Ag2Mg2In2TeSe5 (P1)

This crystal was modelled from AgZnInTe3 (Cm; itself a constructed crystal) by replacing 83.3% of the Te by Se in an ordered pattern, then replacing Zn by Mg.

How was it computed?
We optimised the atoms and lattice with plane-wave r2SCAN in our DFT code. For comparison we relaxed it with the hybrid HSE06 (our DFT code) and PBEsol (our DFT code).

Computing times, on virtual CPUs of a shared AMD EPYC server
Method | k-points | One run
r2SCAN (our DFT code) | 4×4×4 | 1.8 min on 2 CPUs
PBEsol (our DFT code) | 4×4×4 | 2.7 min on 1 CPU
mBJ (VASP) | 4×4×4 | not given
mBEEF (VASP) | 4×4×4 | not given
HSE06 (our DFT code) | 2×2×2 | 87 s on 1 CPU
HISS+SOC (our DFT code) | 2×2×2 | 3.6 min on 4 CPUs
One run is the wall time to compute the 12-atom cell from scratch, at fixed geometry with those k-points, plus any analysis of its bands, orbitals and charges, which differs between methods. Semilocal runs correct the energies, forces and stresses of HSE06 (our DFT code) and HISS+SOC (our DFT code) for a coarse k-mesh, and a single run's time leaves them out.

Spin-orbit coupling is left out of the properties listed below, though the crystal holds Te. The HSE06 k-mesh is coarse, which can put its gap about 0.05 eV off.

Where are the atoms?
data_Ag2Mg2In2TeSe5
_symmetry_space_group_name_H-M 'P1'
_symmetry_Int_Tables_number 1
_cell_length_a 7.461
_cell_length_b 7.484
_cell_length_c 7.509
_cell_angle_alpha 100
_cell_angle_beta 99.64
_cell_angle_gamma 119.67
loop_
_atom_site_label
_atom_site_fract_x
_atom_site_fract_y
_atom_site_fract_z
Mg1 0.3437 0.6639 0.0223
Mg2 0.8181 0.1413 0.4935
Ag1 0.0014 0.997 0.0001
Ag2 0.5202 0.4945 0.494
In1 0.6617 0.322 0.0076
In2 0.1576 0.8317 0.5062
Se1 0.5456 0.1966 0.6304
Se2 0.042 0.6979 0.1287
Se3 0.3799 0.3705 0.1219
Se4 0.8783 0.8786 0.6247
Se5 0.7024 0.0339 0.13
Te1 0.2108 0.5299 0.6307

What does the calculation predict?
Band gap (eV): r2SCAN gives 0.67, HSE06 gives 1.21, PBEsol gives 0.19
Formation energy (eV/atom): r2SCAN gives −0.775, HSE06 gives −0.774, PBEsol gives −0.583
Volume per atom (Å³): r2SCAN gives 28.56, HSE06 gives 28.71, PBEsol gives 27.92
Bulk modulus (GPa): PBEsol gives 49

In r2SCAN the valence edge is mainly Se p and Ag d. The hybrid HISS+SOC in our DFT code disagrees on the band gap, giving 1.59 eV.

What is known of its stability?
At 0 K, r2SCAN finds no imaginary vibration at the zone centre.